Relaxed structures: amorphous SiO2/HfO2 with an oxide layer of 75% Yb and 25% Nb

Each slab has the added oxide between SiO2 below and HfO2 above. Learned potentials melted, quenched and relaxed it. DFT then relaxed only its middle, for up to 12 steps.

A slab (Hf24Nb2O110Si24Yb6), relaxed in r2SCAN:
166
Lattice="10.5 0 0 0 10.5 0 0 0 29" pbc="T T F"
O 7.487 4.775 5.061
O 4.785 4.361 5.171
O 6.222 2.207 5.334
O 2.153 3.563 5.531
O 9.976 4.324 5.495
O 9.567 6.902 5.527
Si 6.265 3.812 5.62
O 1.538 8.068 5.747
O 0.274 1.742 5.82
Si 8.825 5.439 5.824
O 9.984 9.557 5.916
O 6.051 10.086 5.894
O 8.296 1.01 5.987
Si 0.625 3.317 6.065
Si 3.409 4.463 6.053
O 2.889 5.972 6.075
O 4.306 8.141 6.151
Si 6.728 1.001 6.317
Si 10.488 8.053 6.265
Si 9.77 0.587 6.408
Si 2.859 7.511 6.515
Si 5.507 8.925 6.897
O 6.395 3.799 7.24
O 8.242 5.737 7.311
O 6.797 7.999 7.335
O 0.604 3.731 7.619
O 3.838 4.085 7.588
O 6.477 1.127 7.945
O 0.049 7.833 7.916
O 9.853 0.628 8.015
Si 7.15 6.618 8.128
O 2.609 7.785 8.099
Si 5.287 4.387 8.25
O 4.895 9.647 8.215
O 5.663 5.964 8.316
O 1.524 9.986 8.56
Si 1.308 8.394 8.791
Si 5.796 0.195 9.052
Si 0.54 0.633 9.136
Si 0.322 3.295 9.163
O 1.384 2.017 9.285
O 7.797 6.903 9.563
O 9.538 2.563 9.84
O 5.397 4.004 9.815
O 6.944 9.9 9.905
O 0.475 4.687 9.984
O 4.815 0.98 10.077
O 1.146 8.166 10.398
O 0.178 0.037 10.68
Si 7.942 6.726 11.13
O 2.837 9.988 11.051
Si 4.176 0.28 11.394
Si 5.72 4.362 11.36
Si 1.325 9.479 11.385
Si 0.073 5.074 11.522
Si 6.937 9.676 11.516
O 9.45 6.321 11.553
O 6.822 5.613 11.694
Yb 9.636 1.899 11.844
O 6.412 2.974 11.858
O 7.533 8.157 11.873
O 5.354 9.784 11.948
O 4.32 4.868 12.067
O 1.578 5.432 12.083
O 7.747 0.422 12.206
O 1.141 1.762 12.375
O 9.875 3.928 12.379
O 3.824 1.392 12.537
Si 2.905 4.999 12.877
O 1.25 9.277 12.974
Si 2.439 1.953 13.228
Nb 6.76 1.902 13.479
O 2.718 3.531 13.636
O 8.529 2.264 14.016
O 2.955 6.143 14.064
O 5.886 3.389 14.306
Yb 7.257 6.727 14.332
O 5.654 7.99 14.256
O 5.954 0.494 14.411
O 9.054 7.87 14.552
O 2.239 1.243 14.708
Yb 2.065 9.613 14.894
O 1.106 4.77 15.602
Si 2.487 5.704 15.563
Hf 5.859 9.351 15.568
O 7.578 5.049 15.685
Yb 9.078 3.407 15.778
O 3.757 4.722 16.011
O 0.299 9.708 16.01
Nb 9.116 8.844 16.105
O 3.968 9.818 16.072
O 7.784 10.234 16.116
Yb 2.227 2.958 16.169
Hf 5.553 3.64 16.198
O 7.128 7.712 16.356
O 4.318 2.118 16.47
O 2.023 6.945 16.532
O 7.339 2.423 16.658
O 0.172 2.149 16.776
O 9.53 7.569 17.625
Yb 7.639 6.088 17.692
Hf 4.054 0.56 17.768
O 9.49 4.791 17.799
O 5.863 9.887 17.82
O 6.009 4.66 17.916
Hf 0.717 6.04 17.89
Hf 7.391 0.885 17.978
O 2.026 4.548 17.953
O 2.24 9.964 17.985
Hf 0.644 0.792 18.214
O 9.281 10.319 18.156
O 2.53 1.914 18.273
O 5.565 1.748 18.723
O 7.973 2.324 19.265
O 0.926 7.444 19.289
O 7.49 7.628 19.308
O 4.161 7.671 19.254
Hf 2.223 3.486 19.54
Hf 6.005 3.524 19.531
Hf 9.39 3.667 19.549
Hf 2.471 8.695 19.534
Hf 5.805 8.734 19.541
Hf 9.248 8.794 19.489
O 0.396 2.279 19.569
O 4.107 10.146 19.938
O 4.111 4.196 19.968
O 0.603 4.844 20.002
O 7.66 4.793 19.999
O 0.566 9.975 19.989
O 7.571 10.061 19.98
O 2.358 3.605 21.622
O 5.86 3.601 21.62
O 9.355 3.603 21.619
O 2.362 8.854 21.626
O 5.856 8.853 21.62
O 9.357 8.852 21.622
O 2.358 0.882 21.818
O 5.856 0.881 21.819
O 9.357 0.879 21.816
O 2.358 6.133 21.816
O 5.858 6.13 21.814
O 9.358 6.131 21.817
Hf 0.607 5.02 22.104
Hf 4.108 5.018 22.102
Hf 7.607 5.018 22.103
Hf 0.607 10.269 22.107
Hf 4.107 10.267 22.108
Hf 7.605 10.268 22.104
Hf 2.357 2.355 23.206
Hf 5.857 2.355 23.207
Hf 9.356 2.356 23.204
Hf 2.36 7.604 23.208
Hf 5.858 7.605 23.204
Hf 9.358 7.605 23.207
O 0.607 1.21 23.631
O 4.106 1.208 23.633
O 7.608 1.21 23.629
O 0.605 3.652 23.578
O 4.109 3.65 23.578
O 7.607 3.652 23.581
O 0.609 6.459 23.631
O 4.109 6.457 23.629
O 7.608 6.459 23.628
O 0.607 8.9 23.582
O 4.111 8.9 23.584
O 7.605 8.901 23.579

A slab (Hf24Nb2O110Si24Yb6), relaxed in r2SCAN:
166
Lattice="10.5 0 0 0 10.5 0 0 0 29" pbc="T T F"
O 8.751 1.072 5.155
O 0.899 1.515 5.271
O 9.747 3.645 5.362
O 7.981 8.925 5.432
O 6.188 0.344 5.632
O 9.071 6.394 5.639
O 3.649 1.097 5.686
Si 9.928 2.061 5.742
Si 7.746 10.481 5.872
O 7.373 4.471 6.011
Si 8.949 4.845 6.144
Si 2.13 1.106 6.27
Si 8.864 7.868 6.314
O 10.311 8.581 6.393
Si 5.07 1.144 6.485
O 5.533 2.681 6.651
O 1.906 10.106 6.847
Si 6.373 3.944 7.162
O 9.815 1.931 7.371
O 2.064 2.247 7.403
O 8.029 0.079 7.478
O 5.334 5.141 7.502
Si 0.784 9.171 7.53
O 9.45 4.824 7.701
O 8.181 7.773 7.799
O 4.922 0.519 7.985
O 1.421 7.861 8.215
Si 9.256 0.728 8.31
O 7.304 3.575 8.455
O 10.433 10.126 8.542
O 3.167 4.187 8.652
Si 4.35 5.271 8.771
Si 2.384 2.801 8.867
O 3.718 6.763 8.851
Si 8.519 4.5 9.008
Si 8.132 7.447 9.393
Si 2.428 7.539 9.436
Si 4.803 0.969 9.55
O 8.659 1.38 9.633
O 3.349 1.688 9.597
O 7.922 5.869 9.583
O 1.14 2.918 9.897
O 5.189 4.883 10.063
O 9.517 7.859 10.15
O 6.889 8.176 10.087
O 2.938 8.937 10.096
O 9.293 3.844 10.264
O 5.304 10.156 10.338
O 5.752 2.059 10.362
O 1.428 6.844 10.565
Si 0.031 3.14 11.019
Si 6.494 9.362 11.112
Si 8.509 1.101 11.2
Si 0.196 7.725 11.237
O 7.976 10.119 11.317
O 0.88 9.157 11.648
Si 2.528 9.356 11.614
Si 4.9 5.012 11.652
O 9.966 1.679 11.752
O 2.805 0.405 11.968
Si 5.951 2.317 11.955
O 3.357 4.742 11.991
O 5.488 6.383 12.123
O 7.582 2.015 12.225
O 5.813 3.845 12.368
O 0.327 3.868 12.424
O 6.022 9.169 12.596
O 10.173 7.155 12.672
O 3.179 8.362 12.708
O 5.052 1.395 12.93
Si 3.471 1.085 13.299
Yb 2.121 4.399 13.551
Yb 5.428 7.589 13.676
O 2.767 2.444 13.75
Yb 9.52 2.611 13.895
O 7.737 7.385 13.953
Nb 9.44 7.393 14.498
Yb 2.117 8.123 14.482
O 3.317 10.452 14.476
O 3.449 6.343 14.563
O 0.175 9.021 14.822
O 0.838 6.368 14.882
O 0.389 3.47 15.091
O 6.025 5.614 15.055
O 9.229 0.931 15.291
O 7.791 3.223 15.395
O 9.058 5.681 15.704
O 6.273 10.452 15.777
O 5.202 8.028 15.99
Hf 7.509 1.344 16.239
Nb 7.318 5.001 16.183
Hf 4.214 5.735 16.212
O 8.696 8.435 16.168
Hf 0.535 4.977 16.317
Yb 4.171 10.078 16.305
O 2.572 4.466 16.402
Hf 10.061 9.94 16.519
O 2.526 8.63 16.554
O 5.487 4.095 16.96
Hf 6.831 8.688 17.017
O 7.025 6.668 17.365
O 8.249 10.475 17.555
O 0.605 0.905 17.678
O 3.617 1.151 17.717
Yb 2.005 2.568 17.904
O 0.719 6.349 17.888
O 0.137 3.872 18.043
O 3.705 6.476 17.997
O 6.833 2.016 18.053
Si 6.193 3.481 18.34
Hf 2.029 7.814 18.274
O 0.218 8.953 18.283
O 5.397 9.706 18.296
O 7.488 4.512 18.375
O 7.525 8.525 19.11
Hf 7.465 6.49 19.349
O 2.316 4.055 19.42
Hf 0.614 0.012 19.502
Hf 7.405 0.052 19.489
Hf 4.003 0.229 19.455
O 5.106 3.66 19.477
Hf 0.552 5.173 19.521
O 2.505 9.331 19.472
Hf 3.896 5.265 19.659
O 9.228 0.776 20.006
O 2.165 1.302 19.967
O 9.321 6.239 20.035
O 5.636 6.397 20.077
O 2.147 6.515 20.07
O 5.744 0.987 20.151
O 0.468 5.162 21.695
O 3.96 5.154 21.692
O 7.461 5.156 21.69
O 0.46 10.411 21.69
O 3.962 10.406 21.688
O 7.465 10.405 21.689
O 0.463 2.439 21.881
O 3.963 2.432 21.885
O 7.465 2.432 21.884
O 0.465 7.688 21.884
O 3.963 7.681 21.887
O 7.465 7.682 21.885
Hf 2.211 1.321 22.17
Hf 5.712 1.319 22.172
Hf 9.215 1.32 22.174
Hf 2.213 6.569 22.179
Hf 5.713 6.568 22.176
Hf 9.215 6.571 22.174
Hf 0.464 3.905 23.276
Hf 3.962 3.904 23.276
Hf 7.464 3.903 23.274
Hf 0.464 9.157 23.274
Hf 3.964 9.155 23.273
Hf 7.465 9.155 23.273
O 5.712 5.197 23.648
O 9.21 5.197 23.646
O 2.212 10.45 23.643
O 5.713 10.447 23.645
O 9.211 10.448 23.649
O 2.211 2.755 23.7
O 5.714 2.755 23.698
O 9.215 2.756 23.702
O 2.213 5.198 23.655
O 2.213 8.009 23.703
O 5.714 8.007 23.699
O 9.215 8.006 23.701

A slab (Hf24Nb2O110Si24Yb6), relaxed in r2SCAN:
166
Lattice="10.5 0 0 0 10.5 0 0 0 30" pbc="T T F"
O 8.5 3.417 5.213
O 6.526 1.433 5.731
Si 7.221 2.867 6.132
O 3.839 0.305 6.301
O 5.876 3.805 6.345
Si 9.366 3.855 6.602
Si 5.399 0.698 6.697
O 0.466 3.497 6.822
O 9.153 5.465 6.754
O 6.089 9.77 6.965
O 1.533 9.385 7.152
Si 2.679 0.043 7.448
O 3.312 3.668 7.445
O 8.234 2.994 7.484
O 7.688 7.738 7.543
O 1.906 1.447 7.68
Si 1.785 3.06 7.747
Si 4.943 3.433 7.656
O 5.182 1.82 7.887
Si 8.811 6.591 7.875
O 10.291 7.312 8.067
Si 6.584 8.789 8.132
Si 1.046 8.331 8.331
O 5.672 4.279 8.835
O 2.461 7.602 8.774
O 5.242 8.067 8.755
O 3.459 9.999 8.794
O 8.081 5.749 9.073
O 1.367 3.552 9.243
O 7.314 9.8 9.181
Si 3.756 8.474 9.326
O 0.505 9.265 9.544
Si 6.96 4.737 9.707
O 7.78 3.454 10.137
Si 0.71 3.451 10.702
Si 7.057 10.299 10.692
O 5.501 0.164 10.87
O 10.033 2.373 10.861
O 3.901 8.616 10.932
O 7.895 1.092 11.017
O 6.299 5.374 11.047
O 10.012 7.377 11.012
O 0.063 4.863 11.126
Si 0.352 8.761 11.12
Si 8.475 2.55 11.247
O 1.909 2.967 11.648
Si 4.302 9.998 11.698
O 3.117 0.567 11.778
O 7.525 9.233 11.843
Si 9.986 6.092 11.993
O 10.017 9.862 11.961
O 1.595 8.332 12.074
O 8.431 6.037 12.407
Si 6.841 5.922 12.456
Si 2.426 1.775 12.591
O 8.183 3.214 12.684
O 5.939 7.228 12.7
Si 8.684 9.776 12.863
O 4.866 9.64 13.21
O 3.583 2.596 13.441
O 0.362 6.171 13.359
O 8.258 0.647 13.646
O 1.295 1.213 13.568
O 6.587 4.98 13.814
Si 5.187 8.158 13.788
Hf 1.762 7.582 13.905
O 3.764 7.421 14.119
Si 7.767 3.716 14.184
O 8.848 8.98 14.322
O 2.742 5.14 14.408
Si 3.031 3.558 14.627
O 1.516 9.347 14.634
O 9.048 4.292 14.946
O 6.866 2.72 15.021
Yb 4.853 5.712 15.234
O 5.961 7.892 15.166
Si 8.539 10.46 15.161
Nb 1.423 0.56 15.438
O 1.685 3.005 15.35
Yb 0.473 4.882 15.438
O 3.299 0.881 15.626
Yb 5.469 1.355 15.629
O 9.889 0.666 15.721
O 4.259 3.576 15.729
O 0.735 7.052 15.779
O 7.091 10.418 15.937
Yb 7.055 8.147 16.971
O 8.929 9.222 17.125
O 5.263 6.178 17.155
O 8.697 6.651 17.221
Nb 10.472 8.084 17.231
O 1.355 9.378 17.163
O 1.417 1.344 17.405
Yb 2.973 2.76 17.37
O 1.621 4.662 17.367
O 4.992 1.495 17.675
O 0.245 6.899 18.785
Hf 1.573 0.077 18.943
O 6.804 7.186 18.932
O 3.629 4.185 18.995
Hf 8.546 5.828 19.014
O 6.673 9.806 18.967
O 10.111 4.456 19.148
O 6.873 4.6 19.07
Hf 5.105 5.852 19.087
O 3.226 6.728 19.065
O 10.398 9.325 19.141
O 3.412 9.514 19.061
Yb 8.75 0.2 19.152
Hf 1.67 5.396 19.163
Hf 4.903 0.384 19.305
O 2.993 1.534 19.539
O 0.172 1.336 19.809
O 8.265 2.101 19.976
O 5.33 1.942 20.534
Hf 10.101 3.068 20.547
Hf 6.849 3.322 20.622
O 8.691 7.124 20.558
Hf 3.293 8.135 20.6
Hf 6.804 8.414 20.576
Hf 3.566 3.078 20.656
O 5.108 7.168 20.713
Hf 10.492 8.085 20.708
O 1.619 3.991 20.835
O 1.587 6.915 20.941
O 1.629 9.546 21.039
O 8.502 9.672 21.038
O 5.083 4.454 21.088
O 5.104 9.667 21.088
O 8.54 4.372 21.168
O 3.332 3.204 22.721
O 6.829 3.208 22.724
O 10.335 3.212 22.719
O 3.333 8.456 22.712
O 6.833 8.46 22.716
O 10.333 8.462 22.72
O 3.334 0.483 22.914
O 6.835 0.487 22.909
O 10.335 0.488 22.906
O 3.333 5.73 22.908
O 6.834 5.735 22.911
O 10.332 5.739 22.917
Hf 1.58 4.62 23.203
Hf 5.083 4.615 23.202
Hf 8.584 4.622 23.204
Hf 1.583 9.87 23.198
Hf 5.085 9.869 23.198
Hf 8.584 9.871 23.199
Hf 3.334 1.953 24.305
Hf 6.834 1.953 24.304
Hf 10.335 1.955 24.301
Hf 3.334 7.204 24.296
Hf 6.834 7.206 24.299
Hf 10.334 7.209 24.305
O 1.582 0.805 24.727
O 5.087 0.806 24.726
O 8.585 0.805 24.727
O 1.58 3.247 24.677
O 5.079 3.248 24.681
O 8.585 3.247 24.674
O 1.586 6.058 24.728
O 5.083 6.057 24.722
O 8.581 6.059 24.733
O 1.586 8.499 24.671
O 5.083 8.498 24.67
O 8.583 8.5 24.672

A slab (Hf24Nb2O110Si24Yb6), relaxed in r2SCAN:
166
Lattice="10.5 0 0 0 10.5 0 0 0 29" pbc="T T F"
O 8.848 3.365 5.146
O 1.021 2.878 5.166
O 9.662 0.844 5.296
O 3.728 3.622 5.332
O 8.934 8.699 5.293
O 1.872 5.429 5.353
O 8.555 5.945 5.375
O 5.6 1.878 5.634
O 6.349 4.383 5.628
Si 10.038 2.383 5.686
Si 2.183 3.877 5.761
Si 7.954 4.515 5.892
O 3.03 7.819 5.98
Si 8.817 10.15 6.028
Si 5.149 3.364 6.08
Si 9.135 7.288 6.095
O 4.617 9.996 6.149
O 7.244 10.468 6.145
Si 1.817 6.752 6.308
O 0.26 7.228 6.272
Si 5.798 0.552 6.525
Si 4.233 8.568 6.815
O 5.679 7.827 7.01
O 10.024 2.492 7.314
O 2.139 3.711 7.382
O 8.171 4.303 7.508
O 8.223 7.359 7.454
O 9.385 9.998 7.529
O 4.959 3.397 7.707
O 2.187 6.271 7.819
O 5.723 0.973 8.107
Si 6.803 7.678 8.179
Si 9.48 3.697 8.256
O 3.749 8.803 8.329
O 1.15 9.013 8.327
O 0.044 4.913 8.358
Si 1.66 4.864 8.415
Si 10.202 9.527 8.811
Si 5.202 2.289 8.9
O 6.455 6.411 9.2
O 6.993 8.948 9.187
Si 2.456 8.979 9.246
O 3.688 2.153 9.512
O 10.143 0.399 9.707
O 9.296 3.01 9.697
O 9.572 8.451 9.804
O 2.241 4.832 9.931
O 2.492 10.388 9.993
O 6.207 2.447 10.114
Si 10.161 1.828 10.407
O 2.139 7.911 10.412
Si 2.671 1.387 10.45
O 1.242 2.175 10.539
Si 6.557 6.168 10.819
Nb 7.987 8.856 10.907
O 6.843 4.75 11.426
O 7.854 7.079 11.375
Si 2.132 4.884 11.543
O 5.293 6.893 11.552
O 9.295 1.789 11.782
O 6.305 9.338 11.838
Yb 7.134 2.804 11.893
O 0.567 4.573 11.903
O 3.184 1.229 12
Si 2.409 7.936 11.996
O 3.246 3.866 12.151
O 3.743 8.825 12.23
O 2.446 6.323 12.328
O 8.918 9.823 12.279
Si 5.258 8.27 12.439
Si 3.732 2.503 12.896
Si 9.083 0.741 13.086
O 5.324 2.447 13.136
O 1.461 8.56 13.163
Si 0.003 4.658 13.438
O 7.678 1.302 13.64
O 9.256 3.719 13.788
Yb 1.853 0.149 14.001
O 10.412 0.672 13.959
O 9.978 6.103 14.045
O 5.41 8.005 14.009
O 2.862 2.207 14.233
O 1.434 4.628 14.289
Yb 1.387 6.827 14.674
Yb 6.186 1.78 15.205
Yb 8.62 4.887 15.524
Hf 2.964 3.971 15.589
O 3.317 6.072 15.651
O 4.704 3.206 15.816
Yb 5.168 7.188 15.814
O 2.163 9.754 15.849
O 6.717 10.068 15.986
O 7.54 3.104 16.084
O 7.089 6.25 16.078
O 1.556 3.021 16.562
O 0.774 6.469 16.635
O 6.107 1.317 17.693
O 3.531 8.049 17.695
O 6.033 8.058 17.694
Nb 7.243 9.941 17.698
O 8.746 4.774 17.771
Hf 2.367 9.845 17.771
O 8.567 0.954 17.88
O 3.492 1.085 17.876
O 8.537 8.268 17.932
O 3.085 4.603 18
O 6.105 4.707 17.979
Hf 2.127 6.515 17.996
Hf 7.228 2.995 18.058
Hf 7.274 6.443 18.114
Hf 2.12 2.552 18.314
O 1.006 0.735 18.47
O 1.104 8.485 18.549
O 0.63 6.148 19.347
Hf 4.849 1.139 19.377
Hf 9.821 1.211 19.386
O 0.509 3.045 19.382
Hf 4.672 4.661 19.405
Hf 9.864 4.666 19.437
Hf 9.901 8.043 19.39
Hf 4.754 8.138 19.394
O 6.04 9.909 19.352
O 5.838 2.906 19.628
O 5.89 6.45 19.653
O 8.543 2.902 19.78
O 8.612 6.392 19.843
O 3.485 9.838 19.816
O 3.399 2.852 19.912
O 3.392 6.466 19.853
O 9.083 9.872 19.919
O 4.586 1.145 21.522
O 9.833 1.143 21.503
O 4.584 4.644 21.521
O 9.833 4.638 21.506
O 4.586 8.139 21.52
O 9.834 8.143 21.504
O 2.058 1.142 21.709
O 7.304 1.139 21.706
O 2.059 4.638 21.712
O 7.304 4.64 21.7
O 2.06 8.143 21.711
O 7.305 8.139 21.697
Hf 3.176 2.889 22.007
Hf 8.422 2.89 21.984
Hf 3.176 6.391 22.005
Hf 8.424 6.389 21.984
Hf 3.174 9.892 22.004
Hf 8.422 9.889 21.983
Hf 0.581 1.139 23.092
Hf 5.84 1.138 23.104
Hf 0.585 4.637 23.094
Hf 5.841 4.639 23.101
Hf 0.585 8.14 23.092
Hf 5.842 8.137 23.099
O 1.733 2.887 23.529
O 4.546 2.893 23.481
O 6.989 2.89 23.517
O 9.791 2.889 23.459
O 1.731 6.39 23.521
O 4.545 6.391 23.48
O 6.99 6.389 23.515
O 9.792 6.39 23.459
O 1.73 9.89 23.525
O 4.545 9.892 23.476
O 6.989 9.884 23.517
O 9.789 9.895 23.458

A slab (Hf24Nb2O110Si24Yb6), relaxed in r2SCAN:
166
Lattice="10.5 0 0 0 10.5 0 0 0 29" pbc="T T F"
O 0.058 4.29 5.084
O 0.013 8.662 5.076
O 9.067 2.102 5.192
O 8.322 10.027 5.154
O 1.52 6.485 5.326
O 8.272 7.332 5.349
O 2.605 4.09 5.449
O 2.578 8.879 5.415
O 6.614 1.457 5.473
O 8.034 4.657 5.546
Si 9.034 8.709 5.725
Si 8.101 0.973 5.828
Si 9.26 3.594 5.753
Si 1.323 4.971 5.823
Si 1.286 8.006 5.804
O 4.821 10.1 5.839
O 4.25 2.17 5.933
O 4.728 7.453 5.97
Si 5.319 1.043 6.329
O 4.949 4.838 6.271
Si 3.943 8.838 6.265
Si 3.852 3.66 6.361
Si 8.076 6.075 6.353
Si 5.199 6.271 6.976
O 6.773 6.34 7.237
O 9.126 8.83 7.35
O 9.481 3.463 7.37
O 9.29 6.03 7.434
O 1.049 8.034 7.416
O 8.233 0.871 7.451
O 1.112 4.947 7.451
O 3.565 8.89 7.845
O 5.707 0.946 7.919
O 3.523 3.583 7.921
Si 10.117 4.784 8.074
O 4.507 6.543 8.423
Si 10.39 8.672 8.352
Si 7.152 0.854 8.67
O 1.491 1.993 8.698
O 0.272 10.155 8.733
Si 2.892 2.731 9.147
Si 3.636 7.874 9.059
O 7.463 2.224 9.507
Si 0.733 0.891 9.612
O 9.918 7.697 9.563
O 10.456 4.613 9.661
O 2.276 7.351 9.749
O 3.798 1.502 9.825
O 7.228 10.171 9.76
O 9.944 1.606 10.22
O 2.497 3.873 10.216
O 4.099 9.135 10.217
O 7.196 7.465 10.325
O 1.781 0.187 10.664
Si 3.419 0.156 10.71
Si 8.543 2.236 10.721
Si 8.738 7.568 10.682
Si 1.074 4.308 10.875
O 8.653 3.686 11.342
Si 2.22 7.049 11.374
O 8.985 9.125 11.394
Si 7.655 10.147 11.351
Yb 5.564 7.786 11.621
O 1.327 5.718 11.696
O 9.069 6.327 11.686
O 8.029 1.145 11.82
O 3.729 6.824 11.805
O 0.73 3.281 12.037
O 3.853 0.293 12.247
O 1.339 8.158 12.192
O 6.517 9.576 12.299
Si 8.532 4.933 12.367
O 6.966 4.857 12.744
Nb 0.027 9.339 13.13
O 10.497 0.666 13.284
O 6.299 7.234 13.464
O 9.499 4.705 13.661
Si 4.036 0.029 13.86
Yb 0.12 2.738 13.948
O 9.113 8.34 13.855
O 4.219 8.955 14.222
Nb 5.989 5.511 14.302
Yb 0.756 6.173 14.267
O 5.412 0.673 14.491
O 4.439 4.504 14.529
Yb 6.544 9.118 14.523
O 2.858 0.576 14.841
O 0.837 8.92 14.795
O 8.261 10.285 15.116
O 2.448 6.698 15.332
O 9.053 2.736 15.489
O 0.787 4.223 15.487
O 7.213 4.989 15.628
O 9.831 6.555 15.723
O 5.13 6.713 15.752
Hf 9.45 8.631 16.026
Yb 2.71 8.798 16.035
Yb 4.343 1.507 16.245
Hf 9.196 4.744 16.205
O 7.506 8.031 16.204
Hf 3.59 5.356 16.279
Hf 8.184 1.24 16.422
O 3.215 3.266 16.649
O 6.343 1.746 17.07
O 0.676 8.351 17.206
Hf 6.452 6.702 17.317
O 9.229 10.171 17.434
O 4.105 10.286 17.378
Hf 1.456 3.468 17.647
O 8.142 5.775 17.847
O 10.118 4.258 17.949
O 2.331 5.343 17.862
O 4.923 5.375 17.898
O 0.8 1.638 17.968
O 3.184 8.068 18.062
O 8.57 1.974 18.259
O 5.944 7.944 18.663
Hf 9.969 0.699 19.041
Hf 1.395 7.931 18.956
Hf 6.683 1.983 19.083
Hf 4.569 9.25 19.064
Hf 3.727 4.873 19.446
Hf 9.144 5.266 19.485
O 5.977 0.156 19.597
O 5.121 3.182 19.577
O 2.175 3.52 19.646
O 0.88 9.791 19.641
O 10.474 6.751 19.706
O 7.603 3.669 19.997
O 2.587 6.446 20.234
O 8.263 0.992 20.657
O 3.327 9.374 20.803
O 0.289 1.518 20.897
O 10.415 4.635 21.059
O 8.233 5.856 21.146
O 8.405 8.687 21.201
O 4.816 5.07 21.262
O 5.721 8.445 21.343
Hf 1.324 3.239 21.508
Hf 6.308 3.552 21.528
Hf 1.609 10.394 21.543
Hf 6.75 10.29 21.61
O 5.613 1.63 21.683
Hf 1.216 6.501 21.765
O 0.758 8.47 21.879
O 2.637 1.79 22.035
Hf 6.888 6.974 22.29
Hf 9.307 1.475 22.453
O 2.252 4.696 22.514
O 7.941 2.97 22.575
Hf 9.096 4.783 22.67
Hf 4.096 8.61 22.746
Hf 9.48 8.754 22.912
O 6.818 5.046 22.977
O 2.799 7.024 22.972
O 0.128 0.026 23.064
Hf 4.223 1.381 23.116
O 10.404 3.164 23.096
Hf 4.106 5.283 23.077
O 8.13 10.432 23.119
O 10.179 6.443 23.156
O 5.414 10.191 23.236
O 2.901 10.172 23.276
O 5.184 6.996 23.51
O 4.553 3.331 23.591
O 7.947 7.732 23.683
